Relaxed structures: Si0.8125Ge0.1875/Si0.375Ge0.625 on Si(110)

Each layer is strained to the substrate's lattice, and an alloy is one quasirandom cell.

A superlattice of the two layers (Ge52Si76), relaxed in r2SCAN:
128
Lattice="7.682 0 0 0 10.864 0 0 0 31.4246" pbc="T T T"
Si 7.681 0.014 0.961
Si 1.915 4.06 0.956
Si 5.766 4.072 0.965
Si 3.841 5.409 0.953
Si 7.681 5.406 0.991
Si 1.917 9.532 0.951
Si 5.767 9.523 0.992
Si 3.843 10.842 0.979
Si 0.001 1.376 2.886
Ge 3.839 1.376 2.911
Si 1.898 2.75 2.9
Si 5.784 2.747 2.903
Si 3.866 6.753 2.879
Si 7.657 6.754 2.906
Ge 1.921 8.119 2.866
Si 5.761 8.118 2.867
Si 7.673 0.018 4.801
Si 1.92 4.11 4.812
Si 5.76 4.08 4.846
Si 3.849 5.446 4.832
Ge 5.761 9.478 4.829
Si 3.851 0.019 4.866
Si 7.673 5.442 4.854
Ge 1.921 9.51 4.86
Si 3.869 1.348 6.787
Ge 7.652 1.345 6.774
Ge 1.946 2.744 6.771
Si 5.738 2.742 6.781
Si -0.001 6.78 6.79
Si 3.841 6.78 6.781
Si 1.917 8.129 6.803
Si 5.765 8.127 6.8
Si 1.92 4.099 8.73
Si 5.761 4.073 8.713
Si 3.847 5.429 8.712
Si 7.675 5.428 8.71
Si 1.921 9.513 8.695
Si 5.762 9.488 8.714
Si 3.848 10.848 8.697
Si 7.676 10.848 8.737
Si -0.001 1.368 10.646
Si 1.897 2.745 10.641
Si 3.87 6.76 10.639
Si 7.654 6.761 10.64
Ge 1.924 8.125 10.634
Si 5.758 8.125 10.619
Ge 3.84 1.368 10.651
Si 5.784 2.744 10.653
Si 3.851 0.022 12.618
Si 7.673 0.025 12.569
Si 1.919 4.105 12.553
Si 5.762 4.074 12.6
Si 3.848 5.435 12.577
Si 7.673 5.437 12.584
Ge 1.92 9.521 12.625
Ge 5.763 9.491 12.571
Si 3.867 1.348 14.542
Ge 7.655 1.346 14.545
Ge 1.946 2.73 14.499
Si 5.737 2.731 14.532
Si -0.001 6.795 14.501
Si 3.841 6.797 14.501
Si 5.764 8.123 14.521
Si 1.918 8.128 14.556
Si 3.847 0.026 16.477
Si 7.676 0.005 16.515
Ge 5.755 4.035 16.529
Ge 1.925 4.071 16.512
Ge 3.847 5.493 16.499
Ge 7.674 5.477 16.482
Ge 1.925 9.497 16.521
Ge 5.757 9.499 16.47
Ge 3.875 1.302 18.494
Ge 7.648 1.306 18.52
Ge 1.924 2.699 18.503
Si 5.758 2.723 18.523
Ge 0.023 6.817 18.501
Ge 3.818 6.819 18.53
Si 1.921 8.212 18.537
Ge 5.762 8.224 18.537
Ge 1.921 4.016 20.528
Si 5.759 4.029 20.466
Ge 3.862 5.43 20.523
Ge 7.66 5.414 20.474
Si 1.92 9.523 20.475
Si 5.763 9.55 20.509
Si 3.836 10.847 20.484
Si 0.006 10.863 20.53
Si 0.023 1.315 22.482
Ge 3.817 1.311 22.469
Si 1.896 2.679 22.487
Ge 5.787 2.704 22.452
Si 3.848 6.786 22.474
Ge 7.675 6.784 22.465
Ge 1.947 8.178 22.45
Ge 5.734 8.186 22.454
Ge 1.922 4.029 24.445
Si 0.001 0.038 24.451
Si 3.842 0.022 24.471
Ge 5.759 4.033 24.496
Ge 0.002 5.454 24.48
Ge 3.839 5.471 24.452
Ge 1.92 9.518 24.492
Ge 5.763 9.537 24.465
Ge 3.873 1.312 26.469
Ge 7.651 1.315 26.474
Ge 1.925 2.707 26.475
Si 5.757 2.726 26.49
Ge 0.028 6.812 26.482
Ge 3.814 6.811 26.482
Si 1.918 8.208 26.487
Ge 5.764 8.215 26.499
Si 5.758 4.036 28.428
Si 1.921 9.514 28.427
Si 3.837 10.844 28.448
Ge 1.923 4.023 28.501
Ge 3.863 5.441 28.491
Ge 7.659 5.42 28.461
Si 5.762 9.537 28.479
Si 0.006 10.857 28.477
Si 0.02 1.315 30.427
Ge 3.82 1.313 30.43
Ge 5.789 2.718 30.417
Ge 1.946 8.178 30.411
Ge 5.736 8.19 30.446
Si 1.895 2.692 30.472
Si 3.848 6.771 30.466
Ge 7.675 6.77 30.467
